Relaxed surfaces of AuFe5Pt4 (P4/mmm)

Miller indices refer to the conventional cell with roughly a = 2.7 Å, c = 18.8 Å. A slab's termination, or an adsorbate's site, needn't be the most stable one. Unless it was free, the lattice is the bulk crystal's, which may come from another functional.

A (001) slab (2 Au, 10 Fe and 8 Pt atoms, net moment 35.4 μB), relaxed in r2SCAN:
20
Lattice="2.7363 0 0 0 5.4727 0 0 0 33.0637" pbc="T T F"
Au 0 0 7.333
Fe 1.368 1.466 9.103
Fe 1.368 4.006 9.103
Pt 0 0 10.927
Pt 0 2.736 10.965
Fe 1.368 1.356 12.81
Fe 1.368 4.117 12.81
Pt 0 0 14.676
Pt 0 2.736 14.668
Fe 1.368 1.368 16.532
Fe 1.368 4.104 16.532
Pt 0 0 18.396
Pt 0 2.736 18.388
Fe 1.368 1.381 20.254
Fe 1.368 4.092 20.254
Pt 0 0 22.099
Pt 0 2.736 22.137
Fe 1.368 1.27 23.96
Fe 1.368 4.203 23.96
Au 0 2.736 25.731

A (001) slab (1 Au, 5 Fe and 4 Pt atoms, net moment 17.6 μB), relaxed in r2SCAN with the first 4 atoms held:
10
Lattice="2.7363 0 0 0 2.7363 0 0 0 31.0618" pbc="T T F"
Fe 1.368 1.368 12.814
Pt 0 0 14.673
Fe 1.368 1.368 16.532
Pt 0 0 18.39
Au 0 0 7.173
Fe 1.368 1.368 9.11
Pt 0 0 10.948
Fe 1.368 1.368 20.248
Pt 0 0 22.116
Fe 1.368 1.368 23.929

A (105) slab (5 Au, 25 Fe and 20 Pt atoms, net moment 89 μB), relaxed in r2SCAN:
50
Lattice="2.7363 0 0 0 23.2868 0 0 0 23.2151" pbc="T T F"
Au 0 15.414 7.034
Fe 1.368 3.869 7.084
Fe 1.368 8.407 7.092
Fe 1.368 22.546 7.127
Pt 0 10.677 7.168
Fe 1.368 12.884 7.205
Pt 0 1.593 7.282
Pt 0 6.187 7.289
Fe 1.368 17.836 7.311
Pt 0 20.255 7.326
Pt 0 4.2 9.291
Pt 0 8.849 9.294
Fe 1.368 11.257 9.307
Fe 1.368 16.123 9.327
Pt 0 22.903 9.337
Au 0 13.744 9.415
Fe 1.368 1.897 9.471
Fe 1.368 6.522 9.495
Pt 0 18.384 9.466
Fe 1.368 20.63 9.486
Fe 1.368 5.016 11.503
Fe 1.368 9.616 11.482
Fe 1.368 0.39 11.608
Pt 0 2.696 11.591
Pt 0 7.361 11.622
Au 0 12.033 11.608
Pt 0 16.705 11.593
Pt 0 21.37 11.624
Fe 1.368 14.45 11.733
Fe 1.368 19.051 11.712
Fe 1.368 3.436 13.729
Pt 0 5.683 13.749
Fe 1.368 17.544 13.72
Fe 1.368 22.169 13.745
Au 0 10.322 13.8
Pt 0 1.163 13.878
Fe 1.368 7.943 13.888
Fe 1.368 12.809 13.908
Pt 0 15.218 13.921
Pt 0 19.867 13.925
Pt 0 3.811 15.889
Fe 1.368 6.23 15.904
Pt 0 17.879 15.926
Pt 0 22.473 15.933
Fe 1.368 11.182 16.01
Pt 0 13.39 16.047
Fe 1.368 1.52 16.088
Fe 1.368 15.659 16.123
Fe 1.368 20.198 16.131
Au 0 8.653 16.181

A (001) slab (2 Au, 10 Fe and 8 Pt atoms, net moment 33.5 μB), relaxed in RPBE:
20
Lattice="2.7619 0 0 0 5.5237 0 0 0 33.4117" pbc="T T F"
Au 0 0 7.334
Fe 1.381 1.477 9.163
Fe 1.381 4.046 9.163
Pt 0 0 11.008
Pt 0 2.762 11.048
Fe 1.381 1.369 12.926
Fe 1.381 4.155 12.926
Pt 0 0 14.82
Pt 0 2.762 14.813
Fe 1.381 1.381 16.706
Fe 1.381 4.143 16.706
Pt 0 0 18.599
Pt 0 2.762 18.591
Fe 1.381 1.393 20.485
Fe 1.381 4.13 20.485
Pt 0 0 22.364
Pt 0 2.762 22.403
Fe 1.381 1.285 24.249
Fe 1.381 4.239 24.249
Au 0 2.762 26.078

A (001) slab with O added as an adsorbate (6 Au, 30 Fe, 1 O and 24 Pt atoms, net moment 102 μB), relaxed in RPBE with the first 33 atoms held:
61
Lattice="2.7619 5.5237 0 -5.5237 5.5237 0 0 0 33.4117" pbc="T T F"
Au 0 0 6.084
Au -2.762 5.524 6.084
Au 0 5.524 6.084
Fe -1.381 1.477 7.913
Fe -1.381 4.046 7.913
Fe 1.381 4.046 7.913
Fe -4.143 7.001 7.913
Fe -1.381 7.001 7.913
Fe -1.381 9.57 7.913
Pt 0 0 9.758
Pt -2.762 2.762 9.798
Pt 0 2.762 9.798
Pt -2.762 5.524 9.758
Pt 0 5.524 9.758
Pt -2.762 8.286 9.798
Fe -4.143 4.155 11.676
Fe -1.381 4.155 11.676
Fe 1.381 4.155 11.676
Fe -4.143 6.892 11.676
Fe -1.381 6.892 11.676
Fe 1.381 6.892 11.676
Pt 0 0 13.57
Pt -2.762 2.762 13.563
Pt 0 2.762 13.563
Pt -2.762 5.524 13.57
Pt 0 5.524 13.57
Pt -2.762 8.286 13.563
Fe -1.381 1.381 15.456
Fe -4.143 4.143 15.456
Fe -1.381 4.143 15.456
Fe 1.381 4.143 15.456
Fe -4.143 6.905 15.456
Fe -1.381 6.905 15.456
Pt -2.762 2.762 17.336
Pt -0.004 2.758 17.341
Pt -2.761 5.525 17.347
Pt -0.001 5.523 17.347
Pt -2.758 8.289 17.341
Pt 0 0 17.37
Fe -4.094 4.096 19.235
Fe 1.337 4.099 19.228
Fe -4.099 6.949 19.228
Fe 1.332 6.952 19.235
Fe -1.383 4.141 19.253
Fe -1.378 6.907 19.253
Pt 0 0 20.921
Pt -2.767 5.523 21.147
Pt 0.005 5.525 21.147
Pt -2.762 2.762 21.209
Pt 0.005 2.762 21.187
Pt -2.767 8.285 21.187
Fe -4.189 4.24 23.035
Fe -1.39 4.228 23.018
Fe 1.428 4.246 23.027
Fe -4.19 6.802 23.027
Fe -1.372 6.82 23.018
Fe 1.427 6.808 23.035
O 0 0 23.912
Au -2.762 2.762 24.866
Au 0.005 2.982 24.922
Au -2.767 8.065 24.922

A (001) slab (6 Au, 30 Fe and 24 Pt atoms, net moment 101.2 μB), relaxed in RPBE with the first 33 atoms held:
60
Lattice="2.7619 5.5237 0 -5.5237 5.5237 0 0 0 33.4117" pbc="T T F"
Au 0 0 6.084
Au -2.762 5.524 6.084
Au 0 5.524 6.084
Fe -1.381 1.477 7.913
Fe -1.381 4.046 7.913
Fe 1.381 4.046 7.913
Fe -4.143 7.001 7.913
Fe -1.381 7.001 7.913
Fe -1.381 9.57 7.913
Pt 0 0 9.758
Pt -2.762 2.762 9.798
Pt 0 2.762 9.798
Pt -2.762 5.524 9.758
Pt 0 5.524 9.758
Pt -2.762 8.286 9.798
Fe -4.143 4.155 11.676
Fe -1.381 4.155 11.676
Fe 1.381 4.155 11.676
Fe -4.143 6.892 11.676
Fe -1.381 6.892 11.676
Fe 1.381 6.892 11.676
Pt 0 0 13.57
Pt -2.762 2.762 13.563
Pt 0 2.762 13.563
Pt -2.762 5.524 13.57
Pt 0 5.524 13.57
Pt -2.762 8.286 13.563
Fe -1.381 1.381 15.456
Fe -4.143 4.143 15.456
Fe -1.381 4.143 15.456
Fe 1.381 4.143 15.456
Fe -4.143 6.905 15.456
Fe -1.381 6.905 15.456
Pt 0 0 17.35
Pt -2.762 2.762 17.342
Pt 0 2.762 17.342
Pt -2.762 5.524 17.349
Pt 0 5.524 17.349
Pt -2.762 8.286 17.342
Fe -1.383 1.393 19.237
Fe -1.381 4.133 19.239
Fe 1.38 4.131 19.237
Fe -4.142 6.916 19.237
Fe -1.38 6.914 19.239
Fe -1.378 9.654 19.237
Pt 0 0 21.113
Pt -2.763 5.523 21.12
Pt 0.001 5.524 21.12
Pt -2.762 2.762 21.156
Pt 0 2.763 21.153
Pt -2.762 8.285 21.153
Fe -4.151 4.237 23.004
Fe -1.381 4.237 22.998
Fe 1.389 4.235 23.002
Fe -4.151 6.812 23.002
Fe -1.381 6.81 22.998
Fe 1.39 6.81 23.004
Au -2.762 2.762 24.826
Au 0 2.767 24.831
Au -2.762 8.28 24.831
